Relaxed structures: Pnma NiSi(111) on P4/nmm NaMgAs(001)

3 cells of NiSi(111) on 6 of NaMgAs(001), with [1-10] along [110]; the film is strained by +2.3% and −1.8% in the plane and +0.2% along its normal. The learned potential PET-MAD placed the film on the substrate, for up to three pairs of terminations. DFT then relaxed up to 6 Å on each side of the interface, with the rest of the substrate held and the rest of the film rigid, and the same atoms of each slab alone.

The interface (36 As, 36 Mg, 36 Na, 60 Ni and 60 Si atoms), relaxed in r2SCAN+rVV10:
228
Lattice="4.3654 4.3654 0 -13.0961 13.0961 0 0 0 46.08" pbc="T T F"
Na -0.007 2.186 7.045
Na -4.372 6.552 7.045
Na -0.007 6.552 7.045
Na -8.737 10.917 7.045
Na -4.372 10.917 7.045
Na -8.737 15.283 7.045
As -2.193 4.369 7.966
As 2.172 4.369 7.966
As -6.559 8.734 7.966
As -2.193 8.734 7.966
As -10.924 13.099 7.966
As -6.559 13.099 7.966
Mg 2.173 2.184 9.525
Mg -0.012 4.365 9.524
Mg 4.353 4.365 9.524
Mg -2.192 6.549 9.525
Mg 2.173 6.549 9.525
Mg -4.378 8.73 9.524
Mg -0.012 8.73 9.524
Mg -6.558 10.915 9.525
Mg -2.193 10.915 9.525
Mg -8.743 13.095 9.524
Mg -4.378 13.095 9.524
Mg -6.558 15.28 9.525
As -0.008 2.185 11.053
As -4.373 6.55 11.053
As -0.008 6.55 11.053
As -8.738 10.916 11.053
As -4.373 10.916 11.053
As -8.738 15.281 11.053
Na -2.183 4.365 12.068
Na 2.183 4.365 12.068
Na -6.548 8.731 12.068
Na -2.183 8.731 12.068
Na -10.913 13.096 12.068
Na -6.548 13.096 12.068
Na 0 2.183 13.977
Na -4.365 6.548 13.977
Na 0 6.548 13.977
Na -8.731 10.913 13.977
Na -4.365 10.913 13.977
Na -8.731 15.279 13.977
As -2.183 4.365 15.022
As 2.183 4.365 15.022
As -6.548 8.731 15.022
As -2.183 8.731 15.022
As -10.913 13.096 15.022
As -6.548 13.096 15.022
Mg 0 0 16.564
Mg -2.183 2.183 16.564
Mg 2.183 2.183 16.564
Mg -4.365 4.365 16.564
Mg 0 4.365 16.564
Mg -6.548 6.548 16.564
Mg -2.183 6.548 16.564
Mg -8.731 8.731 16.564
Mg -4.365 8.731 16.564
Mg -10.913 10.913 16.564
Mg -6.548 10.913 16.564
Mg -8.731 13.096 16.564
As 0 2.183 18.107
As -4.365 6.548 18.107
As 0 6.548 18.107
As -8.731 10.913 18.107
As -4.365 10.913 18.107
As -8.731 15.279 18.107
Na -2.183 4.365 19.152
Na 2.183 4.365 19.152
Na -6.548 8.731 19.152
Na -2.183 8.731 19.152
Na -10.913 13.096 19.152
Na -6.548 13.096 19.152
Na 0 2.183 21.061
Na -4.365 6.548 21.061
Na 0 6.548 21.061
Na -8.731 10.913 21.061
Na -4.365 10.913 21.061
Na -8.731 15.279 21.061
As -2.167 4.367 22.04
As 2.142 4.339 22.062
As -2.155 8.793 22.058
As -10.961 12.971 22.103
As -6.55 8.854 22.164
As -6.573 13.06 22.184
Mg -2.18 6.553 23.527
Mg 2.102 2.111 23.595
Mg -2.164 2.196 23.586
Mg -0.006 4.332 23.636
Mg 4.295 4.321 23.572
Mg -4.338 4.409 23.587
Mg -6.487 6.617 23.641
Mg -4.295 8.776 23.608
Mg -8.705 8.781 23.746
Mg -8.831 13.022 23.703
Mg -6.632 15.188 23.708
Mg -6.532 10.958 23.782
As -0.02 2.172 25.117
As 0.021 6.542 25.13
As -4.313 6.573 25.077
As -8.925 15.154 25.201
As -4.222 11.006 25.268
As -8.826 10.934 25.366
Na 2.513 4.491 26.09
Na -2.177 8.385 26.083
Na -11.405 12.588 26.195
Na -2.292 4.582 26.26
Na -5.981 8.88 26.279
Na -6.457 12.91 26.254
Ni -10.095 14.646 27.379
Ni 0.003 6.794 27.497
Ni -3.541 11.797 27.551
Ni -9.373 11.326 27.806
Ni 0.737 4.425 28.064
Ni -2.031 10.041 28.168
Si -0.909 3.002 28.479
Si -3.908 8.9 28.544
Si -7.962 9.743 28.523
Si -6.826 14.58 28.565
Si -0.515 8.626 28.718
Si -11.815 13.728 28.727
Si 2.289 3.063 28.818
Ni 3.362 5.105 28.845
Si -1.732 6.292 28.806
Ni -3.995 6.513 28.769
Ni -7.224 12.068 28.866
Si -9.017 13.482 28.948
Si -5.043 12.119 29.027
Ni -2.731 4.194 29.102
Si -6.056 7.665 29.081
Ni -8.571 15.912 29.069
Si 1.349 6.243 29.224
Ni -5.826 9.936 29.158
Ni -10.625 12.11 29.933
Ni -3.497 10.69 30.026
Ni -0.504 4.816 30.087
Ni -2.377 8.194 30.136
Ni 0.556 2.38 30.201
Ni -9.645 9.726 30.211
Si 3.076 5.351 31.017
Si -4.205 6.796 30.955
Si -7.096 12.632 31.001
Ni 2.869 3.045 31.149
Ni -4.441 4.472 31.137
Ni -7.363 10.317 31.172
Si -11.314 13.916 31.308
Si -8.003 15.823 31.287
Si -2.237 4.174 31.355
Si -1.179 6.677 31.353
Si -5.147 9.995 31.371
Si -4.094 12.537 31.382
Ni 1.052 6.396 31.522
Ni -6.229 7.864 31.453
Ni -9.101 13.707 31.459
Si 0.881 4.068 31.746
Si -2.069 9.9 31.692
Si -9.319 11.402 31.743
Ni -0.931 2.658 32.474
Ni -3.86 8.452 32.467
Ni -6.758 14.3 32.469
Ni 0.06 0.149 32.715
Ni -2.891 5.972 32.736
Ni -5.798 11.796 32.752
Si 2.599 3.092 33.446
Si -0.311 8.913 33.446
Si -7.587 10.368 33.446
Ni -0.528 6.601 33.656
Ni -7.804 8.056 33.656
Ni -10.714 13.877 33.656
Si 1.692 6.319 33.81
Si -5.583 7.774 33.81
Si -8.494 13.595 33.81
Si -1.622 4.429 33.861
Si -4.532 10.25 33.861
Si -7.443 16.07 33.861
Ni 0.596 4.143 34.017
Ni -2.314 9.964 34.017
Ni -9.59 11.419 34.017
Si 0.38 1.832 34.224
Si -2.53 7.653 34.224
Si -5.44 13.473 34.224
Ni 2.949 4.777 34.945
Ni -4.327 6.232 34.945
Ni -7.237 12.053 34.945
Ni -3.349 3.733 35.2
Ni -6.26 9.553 35.2
Ni -9.17 15.374 35.2
Si -0.757 6.646 35.947
Si -8.032 8.101 35.947
Si -10.942 13.922 35.947
Ni -0.969 4.349 36.099
Ni -3.879 10.17 36.099
Ni -11.155 11.625 36.099
Si 1.252 4.043 36.31
Si -1.658 9.863 36.31
Si -8.934 11.319 36.31
Si -2.103 2.206 36.379
Si -5.014 8.027 36.379
Si -7.924 13.847 36.379
Ni 0.131 1.894 36.488
Ni -2.779 7.715 36.488
Ni -5.689 13.535 36.488
Si -2.972 5.395 36.702
Si -5.882 11.216 36.702
Si -8.793 17.036 36.702
Ni -0.43 8.297 37.453
Ni -7.706 9.752 37.453
Ni -10.616 15.572 37.453
Ni 0.546 5.797 37.745
Ni -6.73 7.252 37.745
Ni -9.64 13.072 37.745
Si -1.131 4.341 38.454
Si -4.042 10.162 38.454
Si -11.317 11.617 38.454
Ni -1.507 2.015 38.609
Ni -4.417 7.836 38.609
Ni -7.327 13.656 38.609
Si 0.709 1.89 38.838
Si -2.202 7.71 38.838
Si -5.112 13.531 38.838
Si 1.792 4.229 38.882
Ni -3.174 5.547 38.909
Si -5.484 5.685 38.882
Ni -6.084 11.367 38.909
Si -8.394 11.505 38.882
Ni -8.994 17.188 38.909
Si 1.073 7.651 39.097
Si -6.202 9.106 39.097
Si -9.112 14.926 39.097

The strained slab of Pnma NiSi(111) alone (60 Ni and 60 Si atoms), relaxed in r2SCAN+rVV10:
120
Lattice="4.3654 4.3654 0 -13.0961 13.0961 0 0 0 25.6" pbc="T T F"
Ni 0.086 6.995 7.106
Ni -7.19 8.45 7.106
Ni -10.1 14.271 7.106
Ni 0.83 4.511 7.454
Ni -2.08 10.332 7.454
Ni -9.356 11.787 7.454
Si -0.902 3.122 7.798
Si -3.812 8.943 7.798
Si -6.723 14.763 7.798
Si 2.312 3.032 8.113
Si -1.725 6.359 8.14
Si -0.598 8.852 8.113
Si -7.874 10.307 8.113
Si -4.635 12.179 8.14
Si -11.911 13.635 8.14
Ni 3.324 5.154 8.2
Ni -3.951 6.609 8.2
Ni -6.862 12.429 8.2
Ni -2.755 4.287 8.476
Ni -5.665 10.108 8.476
Ni -8.575 15.928 8.476
Si 1.416 6.313 8.682
Si -5.86 7.769 8.682
Si -8.77 13.589 8.682
Ni -0.487 4.882 9.441
Ni -3.397 10.703 9.441
Ni -10.672 12.158 9.441
Ni 0.55 2.422 9.56
Ni -2.361 8.242 9.56
Ni -9.636 9.697 9.56
Si 3.114 5.362 10.397
Si -4.161 6.817 10.397
Si -7.072 12.637 10.397
Ni 2.854 3.051 10.548
Ni -4.422 4.506 10.548
Ni -7.332 10.327 10.548
Si -2.204 4.186 10.721
Si -1.157 6.703 10.746
Si -5.114 10.007 10.721
Si -4.067 12.523 10.746
Si -11.342 13.979 10.746
Si -8.024 15.828 10.721
Ni 1.07 6.414 10.941
Ni -6.205 7.869 10.941
Ni -9.116 13.689 10.941
Si 0.87 4.082 11.132
Si -2.041 9.902 11.132
Si -9.316 11.357 11.132
Ni -0.925 2.666 11.882
Ni -3.836 8.487 11.882
Ni -6.746 14.307 11.882
Ni 0.051 0.164 12.142
Ni -2.859 5.985 12.142
Ni -5.769 11.805 12.142
Si 2.616 3.107 12.857
Si -0.294 8.927 12.857
Si -7.57 10.382 12.857
Ni -0.511 6.616 13.066
Ni -7.787 8.071 13.066
Ni -10.697 13.891 13.066
Si 1.709 6.333 13.221
Si -5.566 7.788 13.221
Si -8.477 13.609 13.221
Si -1.605 4.444 13.272
Si -4.515 10.264 13.272
Si -7.426 16.085 13.272
Ni 0.613 4.158 13.427
Ni -2.297 9.978 13.427
Ni -9.573 11.433 13.427
Si 0.397 1.847 13.635
Si -2.513 7.667 13.635
Si -5.423 13.488 13.635
Ni 2.966 4.792 14.356
Ni -4.31 6.247 14.356
Ni -7.22 12.067 14.356
Ni -3.332 3.747 14.61
Ni -6.243 9.568 14.61
Ni -9.153 15.388 14.61
Si -0.74 6.661 15.358
Si -8.015 8.116 15.358
Si -10.925 13.937 15.358
Ni -0.952 4.364 15.51
Ni -3.862 10.184 15.51
Ni -11.138 11.639 15.51
Si 1.269 4.057 15.721
Si -1.641 9.878 15.721
Si -8.917 11.333 15.721
Si -2.087 2.221 15.79
Si -4.997 8.041 15.79
Si -7.907 13.862 15.79
Ni 0.148 1.909 15.899
Ni -2.762 7.729 15.899
Ni -5.672 13.55 15.899
Si -2.955 5.41 16.113
Si -5.865 11.23 16.113
Si -8.776 17.051 16.113
Ni -0.413 8.311 16.864
Ni -7.689 9.766 16.864
Ni -10.599 15.587 16.864
Ni 0.563 5.811 17.156
Ni -6.713 7.266 17.156
Ni -9.623 13.087 17.156
Si -1.114 4.356 17.864
Si -4.025 10.177 17.864
Si -11.3 11.632 17.864
Ni -1.49 2.03 18.02
Ni -4.4 7.85 18.02
Ni -7.31 13.671 18.02
Si 0.726 1.904 18.249
Si -2.185 7.725 18.249
Si -5.095 13.545 18.249
Si 1.809 4.244 18.292
Ni -3.157 5.561 18.32
Si -5.467 5.699 18.292
Ni -6.067 11.382 18.32
Si -8.377 11.52 18.292
Ni -8.977 17.202 18.32
Si -3.275 3.3 18.508
Si -6.185 9.12 18.508
Si -9.095 14.941 18.508

The interface (36 As, 36 Mg, 36 Na, 60 Ni and 60 Si atoms), relaxed in r2SCAN+rVV10:
228
Lattice="4.3654 4.3654 0 -13.0961 13.0961 0 0 0 46.08" pbc="T T F"
Na -0.007 2.186 6.925
Na -4.372 6.552 6.925
Na -0.007 6.552 6.925
Na -8.737 10.917 6.925
Na -4.372 10.917 6.925
Na -8.737 15.283 6.925
As -2.193 4.369 7.846
As 2.172 4.369 7.846
As -6.559 8.734 7.846
As -2.193 8.734 7.846
As -10.924 13.099 7.846
As -6.559 13.099 7.846
Mg 2.173 2.184 9.405
Mg -0.012 4.365 9.404
Mg 4.353 4.365 9.404
Mg -2.192 6.549 9.405
Mg 2.173 6.549 9.405
Mg -4.378 8.73 9.404
Mg -0.012 8.73 9.404
Mg -6.558 10.915 9.405
Mg -2.193 10.915 9.405
Mg -8.743 13.095 9.404
Mg -4.378 13.095 9.404
Mg -6.558 15.28 9.405
As -0.008 2.185 10.933
As -4.373 6.55 10.933
As -0.008 6.55 10.933
As -8.738 10.916 10.933
As -4.373 10.916 10.933
As -8.738 15.281 10.933
Na -2.183 4.365 11.948
Na 2.183 4.365 11.948
Na -6.548 8.731 11.948
Na -2.183 8.731 11.948
Na -10.913 13.096 11.948
Na -6.548 13.096 11.948
Na 0 2.183 13.857
Na -4.365 6.548 13.857
Na 0 6.548 13.857
Na -8.731 10.913 13.857
Na -4.365 10.913 13.857
Na -8.731 15.279 13.857
As -2.183 4.365 14.902
As 2.183 4.365 14.902
As -6.548 8.731 14.902
As -2.183 8.731 14.902
As -10.913 13.096 14.902
As -6.548 13.096 14.902
Mg 0 0 16.444
Mg -2.183 2.183 16.444
Mg 2.183 2.183 16.444
Mg -4.365 4.365 16.444
Mg 0 4.365 16.444
Mg -6.548 6.548 16.444
Mg -2.183 6.548 16.444
Mg -8.731 8.731 16.444
Mg -4.365 8.731 16.444
Mg -10.913 10.913 16.444
Mg -6.548 10.913 16.444
Mg -8.731 13.096 16.444
As 0 2.183 17.987
As -4.365 6.548 17.987
As 0 6.548 17.987
As -8.731 10.913 17.987
As -4.365 10.913 17.987
As -8.731 15.279 17.987
Na -2.183 4.365 19.032
Na 2.183 4.365 19.032
Na -6.548 8.731 19.032
Na -2.183 8.731 19.032
Na -10.913 13.096 19.032
Na -6.548 13.096 19.032
Na 0 2.183 20.941
Na -4.365 6.548 20.941
Na 0 6.548 20.941
Na -8.731 10.913 20.941
Na -4.365 10.913 20.941
Na -8.731 15.279 20.941
As -6.517 8.72 21.909
As -6.601 13.103 21.904
As -2.188 4.377 22.005
As -2.13 8.784 21.991
As -10.992 13.114 22.007
As 2.157 4.279 22.064
Mg -6.551 10.895 23.443
Mg -4.378 13.08 23.396
Mg -6.551 6.61 23.521
Mg -2.151 6.609 23.513
Mg -4.357 8.794 23.497
Mg -8.745 13.039 23.481
Mg -6.543 15.242 23.472
Mg 4.33 4.341 23.573
Mg -4.332 4.392 23.563
Mg -0.044 4.376 23.594
Mg 2.135 6.534 23.563
Mg -10.968 15.209 23.605
As -0.009 6.574 25.045
As -8.745 10.877 24.972
As -4.388 10.943 24.958
As -8.687 15.183 25.062
As -0.122 2.146 25.24
As -4.351 6.712 25.187
Na -2.025 8.781 25.938
Na 2.378 4.049 25.987
Na -6.438 12.96 25.955
Na -6.869 8.7 26.05
Na -10.97 12.987 26.118
Na -2.118 4.646 26.154
Ni -8.312 14.758 27.366
Ni -1.153 2.165 27.592
Ni -4.276 7.775 27.57
Si 1.294 5.366 28.175
Si -8.782 12.655 28.203
Si -6.042 6.589 28.281
Ni -8.976 10.266 28.402
Ni 1.178 2.985 28.524
Si -3.982 4.237 28.542
Si 0.246 0.822 28.605
Si -2.792 6.461 28.553
Ni -1.858 8.653 28.609
Si -6.731 10.075 28.611
Si -9.719 15.867 28.607
Si -5.629 12.543 28.675
Ni -0.591 6.413 28.839
Si -3.87 9.859 28.774
Si -11.037 11.335 28.767
Si -0.817 4.086 28.881
Ni -7.826 7.849 28.863
Ni -10.702 13.704 28.896
Ni -2.602 2.737 29.646
Ni -5.518 8.489 29.693
Ni -8.417 14.354 29.788
Ni 2.786 4.634 29.896
Ni -7.434 11.869 29.94
Ni -4.569 6.05 29.998
Si -9.25 10.417 30.632
Si 0.937 3.192 30.711
Si -2.007 8.998 30.768
Ni 0.745 0.871 30.933
Ni -2.187 6.698 30.908
Ni -5.093 12.477 30.946
Si 0.058 6.385 31.037
Si -3.29 4.512 31.076
Si -7.234 7.833 31.067
Si -6.213 10.302 31.095
Si -10.128 13.661 31.106
Si -9.105 16.186 31.108
Ni -1.068 4.259 31.24
Ni -3.986 10.072 31.234
Ni -11.225 11.524 31.185
Si -1.281 1.938 31.448
Si -4.19 7.754 31.474
Si -7.084 13.56 31.469
Ni 1.303 4.851 32.208
Ni -5.981 6.306 32.226
Ni -8.897 12.081 32.198
Ni 2.277 2.361 32.474
Ni -0.626 8.167 32.468
Ni -7.917 9.617 32.47
Si 0.469 0.926 33.192
Si -2.441 6.747 33.192
Si -5.351 12.568 33.192
Ni -2.658 4.436 33.401
Ni -5.569 10.256 33.401
Ni -8.479 16.077 33.401
Si -0.438 4.153 33.556
Si 0.613 6.629 33.607
Si -6.663 8.084 33.607
Si -3.348 9.974 33.556
Si -10.624 11.429 33.556
Si -9.573 13.905 33.607
Ni -1.534 1.978 33.762
Ni -4.445 7.798 33.762
Ni -7.355 13.619 33.762
Si 2.615 4.032 33.97
Si -4.66 5.487 33.97
Si -7.57 11.307 33.97
Ni 0.833 2.61 34.669
Ni -2.077 8.43 34.669
Ni -9.353 9.886 34.669
Ni -1.11 5.935 34.944
Ni -4.02 11.755 34.944
Ni -11.296 13.21 34.944
Si -2.903 4.506 35.684
Si -5.813 10.327 35.684
Si -8.723 16.147 35.684
Ni 1.253 6.553 35.876
Ni -6.022 8.008 35.876
Ni -8.933 13.829 35.876
Si -0.884 1.899 36.043
Si -3.795 7.72 36.043
Si -6.705 13.54 36.043
Si 0.168 4.403 36.068
Si -2.742 10.223 36.068
Si -10.018 11.679 36.068
Ni 2.382 4.102 36.268
Ni -4.893 5.557 36.268
Ni -7.803 11.378 36.268
Si -0.755 7.603 36.436
Si -8.031 9.058 36.436
Si -10.941 14.878 36.436
Ni 0.359 0.373 37.186
Ni -2.551 6.193 37.186
Ni -5.462 12.014 37.186
Ni -1.526 3.71 37.379
Ni -4.437 9.53 37.379
Ni -7.347 15.351 37.379
Si 1.067 6.68 38.235
Si -6.209 8.136 38.235
Si -9.119 13.956 38.235
Ni 0.716 4.379 38.326
Ni -2.195 10.2 38.326
Ni -9.47 11.655 38.326
Ni 1.984 2.099 38.624
Si -0.284 2.211 38.584
Ni -0.926 7.919 38.624
Si -3.194 8.031 38.584
Ni -8.201 9.374 38.624
Si -6.105 13.852 38.584
Si 2.886 4.424 38.709
Si -4.39 5.879 38.709
Si -7.3 11.7 38.709
Si -1.103 5.595 38.928
Si -4.014 11.416 38.928
Si -11.289 12.871 38.928
Ni -2.94 4.339 39.206
Ni -5.85 10.159 39.206
Ni -8.761 15.98 39.206

The strained slab of Pnma NiSi(111) alone (60 Ni and 60 Si atoms), relaxed in r2SCAN+rVV10:
120
Lattice="4.3654 4.3654 0 -13.0961 13.0961 0 0 0 25.6" pbc="T T F"
Ni -1.225 2.08 7.116
Ni -4.135 7.899 7.116
Ni -7.045 13.72 7.116
Si 1.313 5.175 7.398
Si -5.962 6.63 7.398
Si -8.873 12.451 7.398
Si 0.257 0.583 7.691
Si -2.652 6.403 7.69
Si -5.563 12.224 7.69
Ni 1.155 2.855 7.772
Si -3.855 4.207 7.761
Ni -1.755 8.676 7.772
Si -6.765 10.027 7.761
Ni -9.031 10.131 7.772
Si -9.676 15.848 7.761
Ni -0.482 6.405 8.044
Ni -7.758 7.86 8.044
Ni -10.668 13.681 8.044
Si -0.828 4.098 8.107
Si -3.738 9.918 8.107
Si -11.014 11.373 8.107
Ni -2.609 2.713 8.975
Ni -5.519 8.534 8.974
Ni -8.43 14.354 8.974
Ni 2.772 4.594 9.167
Ni -4.503 6.049 9.166
Ni -7.414 11.87 9.166
Si 0.967 3.182 9.945
Si -1.944 9.003 9.945
Si -9.219 10.458 9.945
Ni 0.744 0.868 10.114
Ni -2.167 6.688 10.114
Ni -5.077 12.509 10.114
Si -3.273 4.518 10.324
Si 0.053 6.379 10.287
Si -7.223 7.835 10.287
Si -6.183 10.338 10.324
Si -10.133 13.655 10.287
Si -9.093 16.159 10.324
Ni -1.045 4.24 10.475
Ni -3.955 10.06 10.475
Ni -11.23 11.515 10.475
Si -1.249 1.916 10.689
Si -4.159 7.736 10.689
Si -7.069 13.557 10.689
Ni 1.316 4.849 11.442
Ni -5.96 6.304 11.442
Ni -8.87 12.124 11.442
Ni 2.291 2.354 11.702
Ni -0.619 8.174 11.702
Ni -7.894 9.629 11.702
Si 0.489 0.931 12.416
Si -2.421 6.752 12.416
Si -5.331 12.572 12.416
Ni -2.638 4.44 12.626
Ni -5.548 10.261 12.626
Ni -8.459 16.081 12.626
Si -0.418 4.158 12.78
Si 0.633 6.633 12.832
Si -6.642 8.089 12.832
Si -3.328 9.978 12.78
Si -10.604 11.433 12.78
Si -9.553 13.909 12.832
Ni -1.514 1.982 12.987
Ni -4.424 7.803 12.987
Ni -7.335 13.623 12.987
Si 2.636 4.036 13.195
Si -4.64 5.492 13.195
Si -7.55 11.312 13.195
Ni 0.854 2.614 13.894
Ni -2.057 8.435 13.894
Ni -9.332 9.89 13.894
Ni -1.09 5.939 14.169
Ni -4 11.76 14.169
Ni -11.276 13.215 14.169
Si -2.883 4.511 14.909
Si -5.793 10.331 14.909
Si -8.703 16.152 14.909
Ni 1.273 6.558 15.1
Ni -6.002 8.013 15.1
Ni -8.912 13.833 15.1
Si -0.864 1.904 15.267
Si 0.189 4.407 15.293
Si -3.774 7.724 15.267
Si -2.722 10.228 15.293
Si -9.997 11.683 15.293
Si -6.685 13.545 15.267
Ni 2.403 4.106 15.493
Ni -4.873 5.562 15.493
Ni -7.783 11.382 15.493
Si -0.735 7.607 15.661
Si -8.011 9.062 15.661
Si -10.921 14.883 15.661
Ni 0.379 0.377 16.411
Ni -2.531 6.198 16.411
Ni -5.441 12.018 16.411
Ni -1.506 3.714 16.604
Ni -4.417 9.535 16.604
Ni -7.327 15.355 16.604
Si 1.087 6.685 17.459
Si -6.189 8.14 17.459
Si -9.099 13.96 17.459
Ni 0.736 4.384 17.551
Ni -2.175 10.204 17.551
Ni -9.45 11.659 17.551
Ni 2.005 2.103 17.849
Si -0.264 2.215 17.809
Ni -0.906 7.924 17.849
Si -3.174 8.036 17.809
Ni -8.181 9.379 17.849
Si -6.084 13.856 17.809
Si 2.906 4.429 17.933
Si -4.37 5.884 17.933
Si -7.28 11.704 17.933
Si -1.083 5.6 18.152
Si -3.994 11.42 18.152
Si -11.269 12.875 18.152
Ni -2.92 4.343 18.43
Ni -5.83 10.164 18.43
Ni -8.74 15.984 18.43

The interface (36 As, 36 Mg, 36 Na, 60 Ni and 60 Si atoms), relaxed in r2SCAN+rVV10:
228
Lattice="4.3654 4.3654 0 -13.0961 13.0961 0 0 0 46.08" pbc="T T F"
Na -0.007 2.186 6.696
Na -4.372 6.552 6.696
Na -0.007 6.552 6.696
Na -8.737 10.917 6.696
Na -4.372 10.917 6.696
Na -8.737 15.283 6.696
As -2.193 4.369 7.616
As 2.172 4.369 7.616
As -6.559 8.734 7.616
As -2.193 8.734 7.616
As -10.924 13.099 7.616
As -6.559 13.099 7.616
Mg 2.173 2.184 9.176
Mg -0.012 4.365 9.174
Mg 4.353 4.365 9.174
Mg -2.192 6.549 9.176
Mg 2.173 6.549 9.176
Mg -4.378 8.73 9.174
Mg -0.012 8.73 9.174
Mg -6.558 10.915 9.176
Mg -2.193 10.915 9.176
Mg -8.743 13.095 9.174
Mg -4.378 13.095 9.174
Mg -6.558 15.28 9.176
As -0.008 2.185 10.704
As -4.373 6.55 10.704
As -0.008 6.55 10.704
As -8.738 10.916 10.704
As -4.373 10.916 10.704
As -8.738 15.281 10.704
Na -2.183 4.365 11.718
Na 2.183 4.365 11.718
Na -6.548 8.731 11.718
Na -2.183 8.731 11.718
Na -10.913 13.096 11.718
Na -6.548 13.096 11.718
Na 0 2.183 13.627
Na -4.365 6.548 13.627
Na 0 6.548 13.627
Na -8.731 10.913 13.627
Na -4.365 10.913 13.627
Na -8.731 15.279 13.627
As -2.183 4.365 14.672
As 2.183 4.365 14.672
As -6.548 8.731 14.672
As -2.183 8.731 14.672
As -10.913 13.096 14.672
As -6.548 13.096 14.672
Mg 0 0 16.215
Mg -2.183 2.183 16.215
Mg 2.183 2.183 16.215
Mg -4.365 4.365 16.215
Mg 0 4.365 16.215
Mg -6.548 6.548 16.215
Mg -2.183 6.548 16.215
Mg -8.731 8.731 16.215
Mg -4.365 8.731 16.215
Mg -10.913 10.913 16.215
Mg -6.548 10.913 16.215
Mg -8.731 13.096 16.215
As 0 2.183 17.757
As -4.365 6.548 17.757
As 0 6.548 17.757
As -8.731 10.913 17.757
As -4.365 10.913 17.757
As -8.731 15.279 17.757
Na -2.183 4.365 18.802
Na 2.183 4.365 18.802
Na -6.548 8.731 18.802
Na -2.183 8.731 18.802
Na -10.913 13.096 18.802
Na -6.548 13.096 18.802
Na 0 2.183 20.711
Na -4.365 6.548 20.711
Na 0 6.548 20.711
Na -8.731 10.913 20.711
Na -4.365 10.913 20.711
Na -8.731 15.279 20.711
As 2.186 4.344 21.64
As -2.166 4.353 21.621
As -2.225 8.747 21.668
As -10.885 13.022 21.747
As -6.687 8.839 21.889
As -6.551 13.076 21.986
Mg -2.161 6.51 23.142
Mg 0.018 8.701 23.141
Mg -2.189 2.19 23.16
Mg 2.144 2.2 23.201
Mg 0.006 4.367 23.185
Mg 4.323 4.374 23.183
Mg -4.38 8.726 23.248
Mg -2.206 10.893 23.262
Mg -8.811 13.148 23.377
Mg -6.631 15.309 23.411
Mg -6.536 10.914 23.578
Mg -4.392 13.052 23.592
As -0.034 2.211 24.691
As -4.308 6.454 24.667
As 0.028 6.534 24.669
As -8.874 15.36 24.823
As -4.284 10.802 24.938
As -8.913 11.064 25.233
Na -2.077 8.457 25.59
Na 2.333 4.531 25.749
Na -2.132 4.37 25.821
Na -11.256 13.285 25.787
Na -6.018 8.246 26.046
Na -7.04 13.344 26.022
Si -9.458 11.463 27.75
Si 0.594 4.319 28.024
Si -2.221 10.048 28.018
Ni 0.648 2.023 28.146
Si -0.073 7.673 28.189
Si -10.147 14.963 28.202
Si 4.071 4.269 28.33
Si -3.394 5.739 28.311
Ni -2.334 7.778 28.311
Si -7.411 9.124 28.334
Si -6.237 11.414 28.257
Ni -5.3 13.557 28.29
Ni -4.034 11.316 28.514
Ni -11.203 12.774 28.506
Si -1.447 3.096 28.648
Ni -1.187 5.494 28.592
Si -7.255 14.868 28.633
Si -4.348 8.97 28.685
Ni -8.947 13.413 29.323
Ni 1.18 6.13 29.373
Ni -6.089 7.576 29.367
Ni 2.219 3.649 29.579
Ni -8.046 10.932 29.602
Ni -5.097 5.099 29.693
Si 0.385 2.198 30.371
Si -2.579 8.036 30.47
Si -5.476 13.844 30.464
Ni -5.676 11.539 30.609
Ni -12.895 12.972 30.629
Ni -2.762 5.703 30.652
Si -3.444 11.216 30.736
Si -10.656 12.694 30.738
Si -0.524 5.401 30.772
Si 0.495 7.899 30.798
Si -6.81 9.382 30.803
Si -9.683 15.182 30.781
Ni -1.639 3.245 30.979
Ni -4.584 9.089 31.014
Ni -7.452 14.92 30.975
Si 2.526 5.294 31.135
Si -7.697 12.593 31.145
Si -4.776 6.777 31.173
Ni 0.734 3.857 31.913
Ni -2.183 9.703 31.941
Ni -9.448 11.15 31.927
Ni -1.214 7.193 32.182
Ni -8.488 8.64 32.192
Ni -11.382 14.468 32.168
Si 4.266 4.319 32.889
Si -3.019 5.769 32.903
Si -5.929 11.597 32.879
Ni -3.227 3.459 33.112
Ni -6.138 9.279 33.112
Ni -9.048 15.1 33.112
Si -1.007 3.176 33.267
Si 0.044 5.652 33.318
Si -3.917 8.997 33.267
Si -2.866 11.473 33.318
Si -10.142 12.928 33.318
Si -6.827 14.817 33.267
Ni 2.262 5.366 33.473
Ni -5.014 6.821 33.473
Ni -7.924 12.642 33.473
Si 2.046 3.055 33.681
Si -0.864 8.876 33.681
Si -8.139 10.331 33.681
Ni 0.259 1.632 34.383
Ni -2.651 7.453 34.383
Ni -5.561 13.273 34.383
Ni -1.68 4.951 34.66
Ni -4.591 10.771 34.66
Ni -11.866 12.226 34.66
Si -3.471 3.538 35.396
Si -6.382 9.359 35.396
Si -9.292 15.179 35.396
Ni 0.688 5.58 35.585
Ni -6.588 7.035 35.585
Ni -9.498 12.855 35.585
Si -0.394 3.429 35.79
Si 2.92 5.283 35.773
Si -4.356 6.738 35.773
Si -3.304 9.25 35.79
Si -10.58 10.705 35.79
Si -7.266 12.559 35.773
Ni 1.819 3.126 35.972
Ni -1.091 8.946 35.972
Ni -8.367 10.402 35.972
Si -1.347 6.632 36.135
Si -4.257 12.452 36.135
Si -11.533 13.908 36.135
Ni -3.137 5.204 36.947
Ni -6.047 11.024 36.947
Ni -8.957 16.845 36.947
Ni -2.099 2.74 37.074
Ni -5.01 8.561 37.074
Ni -7.92 14.382 37.074
Si 0.387 5.676 37.86
Si -6.888 7.132 37.86
Si -9.798 12.952 37.86
Ni 0.164 3.346 38.04
Ni -2.747 9.166 38.04
Ni -10.022 10.621 38.04
Si -0.857 1.249 38.334
Si -3.767 7.069 38.334
Si -6.678 12.89 38.334
Si 2.37 3.158 38.371
Ni -1.536 6.835 38.351
Si -0.54 8.978 38.371
Si -7.816 10.433 38.371
Ni -4.446 12.655 38.351
Ni -11.722 14.11 38.351
Si -1.702 4.502 38.693
Si -4.612 10.322 38.693
Si -7.522 16.143 38.693
Ni 0.924 7.514 39.064
Ni -6.352 8.969 39.064
Ni -9.262 14.79 39.064
Ni 1.734 4.998 39.444
Ni -5.542 6.453 39.444
Ni -8.452 12.273 39.444
